Relaxed structures: Cu(001) on WO3(−101) (monoclinic tungsten trioxide structure)

The metal film is strained to fit the substrate, and the learned potential PET-MAD placed it. DFT then relaxed the substrate's upper half and the film's two nearest planes, with the rest of the film rigid.

The interface (36 Cu, 48 O and 16 W atoms), relaxed in r2SCAN+rVV10:
100
Lattice="0 7.4324 0 -7.6194 0 0 0 0 34.3355" pbc="T T F"
O -3.549 0.102 5.5
O -3.116 3.643 5.501
W -3.421 0.087 7.182
W -3.199 3.783 7.18
O -3.081 5.615 7.352
O -3.531 1.896 7.521
O -1.636 0.184 7.977
O -1.534 3.516 8.002
O -4.948 3.947 8.006
O -5.064 7.19 8.013
O -5.478 1.789 9.605
O -7.039 3.962 9.605
O -7.199 7.053 9.626
O -1.716 5.498 9.701
W -5.035 3.512 9.832
W -1.616 7.284 9.821
W -1.115 3.585 9.886
W -5.47 7.227 9.907
O -3.351 0.192 10.033
O -1.067 1.796 10.076
O -3.28 3.38 10.058
O -4.997 5.517 10.191
O -5.512 0.277 11.705
O -5.533 3.433 11.713
O -1.157 3.978 11.703
O -1.172 7.16 11.707
O -3.254 0.377 13.228
O -3.35 3.509 13.229
O -5.001 5.64 13.18
O -1.046 1.931 13.272
W -1.131 0.159 13.502
W -5.446 3.93 13.497
W -4.968 0.213 13.574
W -1.663 3.876 13.569
O -1.736 5.657 13.771
O -5.404 1.935 13.886
O -7.164 4.082 13.851
O -7.056 7.238 13.853
O -1.669 0.26 15.396
O -1.668 3.525 15.412
O -4.88 4.032 15.396
O -4.841 7.172 15.391
O -5.29 1.864 16.935
O -7.065 3.928 17.006
O -7.105 7.247 16.972
O -1.59 5.593 17.148
W -1.616 0.04 17.218
W -4.943 3.671 17.194
W -1.194 3.727 17.213
W -5.354 7.372 17.183
O -1.147 1.868 17.404
O -5.02 5.583 17.543
O -3.335 0.212 17.607
O -3.224 3.528 17.597
O -5.579 0.366 19.131
O -5.535 3.433 19.116
O -1.036 3.842 19.213
O -1.054 7.378 19.17
O -6.824 5.636 19.725
W -7.112 0.111 20.076
W -7.038 3.849 20.052
O -7.291 1.92 20.466
O -6.979 4.13 21.849
O -7.059 7.081 21.835
Cu -5.65 4.372 23.289
Cu -0.717 4.365 23.291
Cu -5.69 6.886 23.28
Cu -0.755 6.874 23.294
Cu -5.704 1.911 23.398
Cu -3.2 1.906 23.357
Cu -0.69 1.905 23.375
Cu -3.185 4.386 23.36
Cu -3.219 6.859 23.358
Cu -7.015 0.663 25.099
Cu -4.48 0.657 25.101
Cu -1.929 0.659 25.1
Cu -7.006 3.152 25.102
Cu -4.468 3.158 25.105
Cu -1.918 3.152 25.099
Cu -7.01 5.624 25.078
Cu -4.502 5.624 25.076
Cu -1.903 5.622 25.08
Cu -5.739 1.907 26.902
Cu -3.199 1.907 26.902
Cu -0.66 1.907 26.902
Cu -5.739 4.384 26.902
Cu -3.199 4.384 26.902
Cu -0.66 4.384 26.902
Cu -5.739 6.861 26.902
Cu -3.199 6.861 26.902
Cu -0.66 6.861 26.902
Cu -7.009 0.668 28.682
Cu -4.469 0.668 28.682
Cu -1.929 0.668 28.682
Cu -7.009 3.145 28.682
Cu -4.469 3.145 28.682
Cu -1.929 3.145 28.682
Cu -7.009 5.623 28.682
Cu -4.469 5.623 28.682
Cu -1.929 5.623 28.682

The substrate's slab alone (48 O and 16 W atoms), relaxed in r2SCAN+rVV10:
64
Lattice="0 7.4324 0 -7.6194 0 0 0 0 34.3355" pbc="T T F"
O -3.549 0.102 5.5
O -3.116 3.643 5.501
W -3.421 0.087 7.182
W -3.199 3.783 7.18
O -3.081 5.615 7.352
O -3.531 1.896 7.521
O -1.636 0.184 7.977
O -1.534 3.516 8.002
O -4.948 3.947 8.006
O -5.064 7.19 8.013
O -5.478 1.789 9.605
O -7.039 3.962 9.605
O -7.199 7.053 9.626
O -1.716 5.498 9.701
W -5.035 3.512 9.832
W -1.616 7.284 9.821
W -1.115 3.585 9.886
W -5.47 7.227 9.907
O -3.351 0.192 10.033
O -1.067 1.796 10.076
O -3.28 3.38 10.058
O -4.997 5.517 10.191
O -5.512 0.277 11.705
O -5.533 3.433 11.713
O -1.157 3.978 11.703
O -1.172 7.16 11.707
O -3.254 0.377 13.228
O -3.35 3.509 13.229
O -5.001 5.64 13.18
O -1.046 1.931 13.272
W -1.131 0.159 13.502
W -5.446 3.93 13.497
W -4.968 0.213 13.574
W -1.663 3.876 13.569
O -7.166 4.099 13.807
O -1.753 5.649 13.765
O -7.056 7.221 13.807
O -5.424 1.924 13.858
O -1.62 0.246 15.372
O -1.612 3.457 15.368
O -4.917 3.981 15.368
O -4.887 7.159 15.361
O -5.429 1.796 16.89
O -1.737 5.507 17.011
O -7.13 7.08 17.026
O -7.063 3.913 17.05
W -4.946 3.501 17.169
W -5.374 7.218 17.242
W -1.675 7.294 17.193
W -1.178 3.562 17.253
O -1.07 1.778 17.365
O -3.216 3.321 17.441
O -3.371 0.252 17.462
O -4.922 5.501 17.462
O -5.455 0.223 19.069
O -5.348 3.477 19.061
O -1.163 3.893 19.1
O -1.256 7.236 19.073
O -6.886 5.61 19.554
O -7.324 1.896 19.709
W -7.205 0.066 19.891
W -6.997 3.8 19.889
O -6.876 3.81 21.57
O -7.282 7.368 21.571

The strained film alone (36 Cu atoms), relaxed in r2SCAN+rVV10:
36
Lattice="0 7.4324 0 -7.6194 0 0 0 0 34.3355" pbc="T T F"
Cu -5.684 2.327 23.664
Cu -3.144 2.327 23.664
Cu -0.604 2.327 23.664
Cu -5.684 4.804 23.664
Cu -3.144 4.804 23.664
Cu -0.604 4.804 23.664
Cu -5.684 7.282 23.664
Cu -3.144 7.282 23.664
Cu -0.604 7.282 23.664
Cu -6.954 1.088 25.413
Cu -4.414 1.088 25.413
Cu -1.874 1.088 25.413
Cu -6.954 3.566 25.413
Cu -4.414 3.566 25.413
Cu -1.874 3.566 25.413
Cu -6.954 6.043 25.413
Cu -4.414 6.043 25.413
Cu -1.874 6.043 25.413
Cu -5.685 2.328 27.237
Cu -3.145 2.328 27.237
Cu -0.605 2.328 27.237
Cu -5.685 4.806 27.237
Cu -3.145 4.806 27.237
Cu -0.605 4.806 27.237
Cu -5.685 7.283 27.237
Cu -3.145 7.283 27.237
Cu -0.605 7.283 27.237
Cu -6.955 1.09 29.018
Cu -4.415 1.09 29.018
Cu -1.875 1.09 29.018
Cu -6.955 3.567 29.018
Cu -4.415 3.567 29.018
Cu -1.875 3.567 29.018
Cu -6.955 6.044 29.018
Cu -4.415 6.044 29.018
Cu -1.875 6.044 29.018
